Relaxed structures: Pm-3m KMgF3(100) on I4/mmm Ba2ZnN2(001)

1 cell of KMgF3(100) on 1 of Ba2ZnN2(001), with [001] along [010]; the film is strained by +5.0% and +5.0% in the plane and −2.4% along its normal. The learned potential PET-MAD placed the film on the substrate, for up to three pairs of terminations. DFT then relaxed up to 6 Å on each side of the interface, with the rest of the substrate held and the rest of the film rigid, and the same atoms of each slab alone.

The interface (8 Ba, 15 F, 5 K, 5 Mg, 8 N and 4 Zn atoms), relaxed in r2SCAN+rVV10:
45
Lattice="4.1458 0 0 0 4.1458 0 0 0 56" pbc="T T F"
Ba 0.011 4.144 6.587
N 2.083 2.071 6.974
Zn 2.076 2.073 8.78
N 2.069 2.079 10.597
Ba 4.143 4.145 10.738
Ba 2.073 2.073 13.172
N 0 0 13.353
Zn 0 0 15.178
N 0 0 17.002
Ba 2.073 2.073 17.183
Ba 0 0 19.629
N 2.073 2.073 19.81
Zn 2.073 2.073 21.635
N 2.073 2.073 23.459
Ba 0 0 23.64
Ba 2.07 2.076 26.081
N 0 0.003 26.254
Zn 4.135 0.012 28.068
N 4.121 0.022 29.866
Ba 2.052 2.093 30.153
Mg 4.122 0.022 31.954
F 2.049 0.022 32.103
F 4.122 2.095 32.103
F 4.12 0.024 33.943
K 2.047 2.097 34.029
F 2.046 0.025 35.896
Mg 4.119 0.025 35.885
F 4.119 2.098 35.896
F 4.118 0.026 37.828
K 2.045 2.099 37.828
F 2.045 0.026 39.757
Mg 4.118 0.026 39.757
F 4.118 2.099 39.757
F 4.118 0.026 41.685
K 2.045 2.099 41.685
F 2.045 0.026 43.614
Mg 4.118 0.026 43.614
F 4.118 2.099 43.614
K 2.043 2.095 45.527
F 4.117 0.027 45.554
F 2.046 0.026 47.478
Mg 4.117 0.027 47.504
F 4.119 2.101 47.478
K 2.047 2.099 49.295
F 4.115 0.029 49.433

The strained slab of Pm-3m KMgF3(100) alone (15 F, 5 K and 5 Mg atoms), relaxed in r2SCAN+rVV10:
25
Lattice="4.1458 0 0 0 4.1458 0 0 0 30.72" pbc="T T F"
F 2.033 0.024 6.622
F 4.105 2.098 6.621
Mg 4.106 0.025 6.719
K 2.035 2.097 8.548
F 4.106 0.024 8.621
F 2.035 0.024 10.549
Mg 4.109 0.024 10.56
F 4.108 2.097 10.55
F 4.109 0.024 12.494
K 2.037 2.097 12.494
F 2.037 0.024 14.422
Mg 4.109 0.024 14.422
F 4.109 2.097 14.422
F 4.109 0.024 16.351
K 2.037 2.097 16.351
F 2.037 0.024 18.279
Mg 4.109 0.024 18.279
F 4.109 2.097 18.279
F 4.108 0.025 20.219
K 2.034 2.093 20.193
F 2.037 0.024 22.143
F 4.111 2.098 22.144
Mg 4.109 0.025 22.17
K 2.038 2.096 23.96
F 4.106 0.026 24.099

The interface (8 Ba, 15 F, 5 K, 5 Mg, 8 N and 4 Zn atoms), relaxed in r2SCAN+rVV10:
45
Lattice="4.1458 0 0 0 4.1458 0 0 0 57.6" pbc="T T F"
Ba 0.011 4.144 7.02
N 2.083 2.071 7.407
Zn 2.076 2.073 9.213
N 2.069 2.079 11.03
Ba 4.143 4.145 11.171
Ba 2.073 2.073 13.604
N 0 0 13.786
Zn 0 0 15.61
N 0 0 17.435
Ba 2.073 2.073 17.616
Ba 0 0 20.062
N 2.073 2.073 20.243
Zn 2.073 2.073 22.067
N 2.073 2.073 23.892
Ba 0 0 24.073
Ba 2.06 2.109 26.511
N 4.14 0.02 26.691
Zn 4.101 0.12 28.508
N 4.053 0.239 30.318
Ba 2.004 2.259 30.507
F 1.981 2.335 33.092
K 4.057 0.251 33.159
F 1.98 0.269 35.038
Mg 1.981 2.341 35.033
F 4.054 2.341 35.038
K 4.053 0.278 36.983
F 1.98 2.35 36.972
F 1.983 0.285 38.911
Mg 1.983 2.358 38.911
F 4.056 2.358 38.911
K 4.056 0.285 40.84
F 1.983 2.358 40.84
F 1.983 0.285 42.768
Mg 1.983 2.358 42.768
F 4.056 2.358 42.768
K 4.056 0.285 44.697
F 1.983 2.358 44.697
F 1.978 0.286 46.639
Mg 1.984 2.359 46.63
F 4.056 2.355 46.641
K 4.051 0.283 48.634
F 1.982 2.358 48.568
Mg 1.979 2.358 50.471
F 1.977 0.285 50.566
F 4.051 2.356 50.563

The strained slab of Pm-3m KMgF3(100) alone (15 F, 5 K and 5 Mg atoms), relaxed in r2SCAN+rVV10:
25
Lattice="4.1458 0 0 0 4.1458 0 0 0 30.72" pbc="T T F"
F 1.955 2.386 6.624
K 4.031 0.313 6.761
Mg 1.957 2.386 8.549
F 1.957 0.313 8.584
F 4.03 2.385 8.584
K 4.03 0.311 10.525
F 1.957 2.386 10.502
F 1.958 0.312 12.441
Mg 1.958 2.385 12.441
F 4.031 2.385 12.441
K 4.031 0.312 14.37
F 1.958 2.385 14.37
F 1.958 0.312 16.298
Mg 1.958 2.385 16.298
F 4.031 2.385 16.298
K 4.031 0.312 18.227
F 1.958 2.385 18.227
F 1.953 0.314 20.169
Mg 1.959 2.387 20.16
F 4.031 2.383 20.171
F 1.956 2.386 22.098
K 4.026 0.311 22.164
Mg 1.954 2.386 24.001
F 1.952 0.313 24.096
F 4.026 2.384 24.093
